Relaxed surfaces of TiNbGa (P63/mmc)

Miller indices refer to the conventional cell with roughly a = 4.6 Å, c = 5.4 Å. A slab's termination, or an adsorbate's site, needn't be the most stable one. Unless it was free, the lattice is the bulk crystal's, which may come from another functional.

A (11-20) slab (8 Ga, 8 Nb and 8 Ti atoms), relaxed in RPBE:
24
Lattice="5.4732 0 0 0 7.9998 0 0 0 21.708" pbc="T T F"
Ga 1.368 2.548 7.223
Ga 4.105 5.452 7.223
Nb 0 0 7.535
Nb 2.737 0 7.535
Ti 4.105 2.731 7.473
Ti 1.368 5.268 7.473
Nb 0 4 9.639
Nb 2.737 4 9.639
Ti 1.368 1.349 9.681
Ga 4.105 1.333 9.724
Ga 1.368 6.667 9.724
Ti 4.105 6.65 9.681
Ga 1.368 2.667 11.984
Ti 4.105 2.65 12.027
Ti 1.368 5.349 12.027
Ga 4.105 5.333 11.984
Nb 0 0 12.069
Nb 2.737 0 12.069
Ti 1.368 1.269 14.235
Nb 0 4 14.173
Nb 2.737 4 14.173
Ti 4.105 6.731 14.235
Ga 4.105 1.452 14.485
Ga 1.368 6.548 14.485

A (11-20) slab with F added as an adsorbate (1 F, 16 Ga, 16 Nb and 16 Ti atoms), relaxed in RPBE with the first 24 atoms held:
49
Lattice="5.4732 7.9998 0 -5.4732 7.9998 0 0 0 21.708" pbc="T T F"
Ga 1.368 2.548 5.973
Ga -1.368 5.452 5.973
Ga 1.368 10.548 5.973
Ga -1.368 13.452 5.973
Ti -1.368 2.731 6.223
Ti 1.368 5.268 6.223
Ti -1.368 10.731 6.223
Ti 1.368 13.268 6.223
Nb 0 0 6.285
Nb -2.737 8 6.285
Nb 0 8 6.285
Nb 2.737 8 6.285
Nb -2.737 4 8.389
Nb 0 4 8.389
Nb 2.737 4 8.389
Ti -1.368 6.65 8.431
Ti 4.105 6.65 8.431
Ti -4.105 9.349 8.431
Ti 1.368 9.349 8.431
Nb 0 12 8.389
Ga -4.105 6.667 8.474
Ga 1.368 6.667 8.474
Ga -1.368 9.333 8.474
Ga 4.105 9.333 8.474
Ga -1.369 5.341 10.731
Ga 1.368 10.673 10.735
Ga -1.367 13.341 10.731
Ga 1.368 2.643 10.778
Ti -1.371 2.663 10.758
Ti 1.368 5.321 10.79
Nb -5.466 8.006 10.821
Nb -2.744 8.006 10.821
Nb -0.009 8.004 10.798
Nb 2.746 8.004 10.798
Ti -1.365 10.663 10.758
Ti 1.368 13.349 10.771
Nb -2.729 4.034 12.93
Nb -0.074 4.047 12.94
Nb -2.662 12.047 12.94
Nb -0.007 12.034 12.93
Ti -1.357 6.691 12.998
Ti 4.093 6.69 12.998
Ti 1.368 9.257 12.97
Ti -4.104 9.306 13.111
Ga -1.327 9.395 13.134
Ga 4.064 9.395 13.133
Ga -4.105 6.575 13.225
Ga 1.368 6.567 13.218
F 1.367 2.998 14.382

A (11-20) slab with F added as an adsorbate (1 F, 16 Ga, 16 Nb and 16 Ti atoms), relaxed in RPBE with the first 24 atoms held:
49
Lattice="5.4732 7.9998 0 -5.4732 7.9998 0 0 0 21.708" pbc="T T F"
Ga 1.368 2.548 5.973
Ga -1.368 5.452 5.973
Ga 1.368 10.548 5.973
Ga -1.368 13.452 5.973
Ti -1.368 2.731 6.223
Ti 1.368 5.268 6.223
Ti -1.368 10.731 6.223
Ti 1.368 13.268 6.223
Nb 0 0 6.285
Nb -2.737 8 6.285
Nb 0 8 6.285
Nb 2.737 8 6.285
Nb -2.737 4 8.389
Nb 0 4 8.389
Nb 2.737 4 8.389
Ti -1.368 6.65 8.431
Ti 4.105 6.65 8.431
Ti -4.105 9.349 8.431
Ti 1.368 9.349 8.431
Nb 0 12 8.389
Ga -4.105 6.667 8.474
Ga 1.368 6.667 8.474
Ga -1.368 9.333 8.474
Ga 4.105 9.333 8.474
Ti -1.402 2.674 10.747
Ti 1.403 5.327 10.747
Ga 1.346 10.669 10.724
Ga -1.345 13.331 10.724
Ga 1.331 2.67 10.762
Ga -1.331 5.331 10.762
Nb -2.736 8.001 10.823
Nb 0.002 8.003 10.814
Nb 2.737 8 10.799
Nb 5.471 7.998 10.815
Ti -1.391 10.658 10.762
Ti 1.392 13.341 10.763
Nb -2.706 12.02 12.904
Nb -0.001 12 12.943
Nb 2.706 11.981 12.904
Ti 4.108 6.717 12.978
Ti -1.365 6.755 12.986
Ti -4.108 9.245 12.985
Ti 1.366 9.282 12.978
Ga 1.384 6.583 13.127
Ga 4.089 9.418 13.127
Ga -4.096 6.533 13.221
Ga -1.377 9.467 13.221
Nb -0.001 4.001 13.301
F 0.006 3.998 15.217
